Relaxed crystal structures

Pb2NiTeO6 (R-3), relaxed in r2SCAN+U:
{"group": "R-3", "cell": {"a": 5.671, "c": 13.711}, "sites": [["Pb", "6c", 0, 0, 0.2517], ["Ni", "3a", 0, 0, 0], ["Te", "3b", 0, 0, 0.5], ["O", "18f", 0.3498, 0.2186, -0.0851]]}

K2NiXeO6 (Fm-3m), relaxed in r2SCAN+U:
{"group": "Fm-3m", "cell": {"a": 7.901}, "sites": [["K", "8c", 0.25, 0.25, 0.25], ["Ni", "4a", 0, 0, 0], ["Xe", "4b", 0.5, 0.5, 0.5], ["O", "24e", 0.2664, 0, 0]]}

LiNiRuO4 (P2/m), relaxed in r2SCAN+U:
{"group": "P2/m", "cell": {"a": 5.268, "b": 2.954, "c": 5.242, "beta": 113.38}, "sites": [["Li", "1g", 0.5, 0, 0.5], ["Ni", "1a", 0, 0, 0], ["Ru", "1e", 0.5, 0.5, 0], ["O", "2m", 0.272, 0, 0.7781], ["O", "2n", 0.7325, 0.5, 0.7909]]}

AgNiRuO4 (P2/m), relaxed in r2SCAN+U:
{"group": "P2/m", "cell": {"a": 5.289, "b": 2.965, "c": 6.436, "beta": 108.32}, "sites": [["Ag", "1f", 0, 0.5, 0.5], ["Ni", "1a", 0, 0, 0], ["Ru", "1e", 0.5, 0.5, 0], ["O", "2m", 0.4149, 0, 0.1672], ["O", "2n", 0.8843, 0.5, 0.1615]]}

AgNiOsO4 (P2/m), relaxed in r2SCAN+U:
{"group": "P2/m", "cell": {"a": 5.336, "b": 3.011, "c": 6.414, "beta": 107.53}, "sites": [["Ag", "1f", 0, 0.5, 0.5], ["Ni", "1a", 0, 0, 0], ["Os", "1e", 0.5, 0.5, 0], ["O", "2m", 0.411, 0, 0.1656], ["O", "2n", 0.878, 0.5, 0.1594]]}

NiRuO3(OH) (Pm), relaxed in r2SCAN+U:
{"group": "Pm", "cell": {"a": 5.164, "b": 2.976, "c": 5.323, "beta": 114.33}, "sites": [["Ni", "1a", 0, 0, 0], ["Ru", "1b", 0.0043, 0.5, 0.5133], ["O", "1a", 0.2044, 0, 0.4291], ["O", "1a", 0.7871, 0, 0.5672], ["O", "1b", 0.2093, 0.5, 0.9008], ["O", "1b", 0.7829, 0.5, 0.0868], ["H", "1b", 0.5724, 0.5, 0.0146]]}

KNiRuO4 (Pm), relaxed in r2SCAN+U:
{"group": "Pm", "cell": {"a": 5.215, "b": 3.02, "c": 6.428, "beta": 105.69}, "sites": [["K", "1a", 0.146, 0, 0.5], ["Ni", "1a", 0.0118, 0, -0.006], ["Ru", "1b", 0.5171, 0.5, 0.0088], ["O", "1a", 0.4241, 0, 0.1758], ["O", "1a", 0.6016, 0, 0.8365], ["O", "1b", 0.8925, 0.5, 0.1584], ["O", "1b", 0.145, 0.5, 0.843]]}

KNiRuO4 (Pm), relaxed in HSE06:
{"group": "Pm", "cell": {"a": 5.209, "b": 3.015, "c": 6.467, "beta": 106.01}, "sites": [["K", "1a", 0.146, 0, 0.5], ["Ni", "1a", 0.014, 0, -0.0062], ["Ru", "1b", 0.5196, 0.5, 0.0095], ["O", "1a", 0.4289, 0, 0.1739], ["O", "1a", 0.6016, 0, 0.8398], ["O", "1b", 0.8912, 0.5, 0.1568], ["O", "1b", 0.1511, 0.5, 0.8452]]}
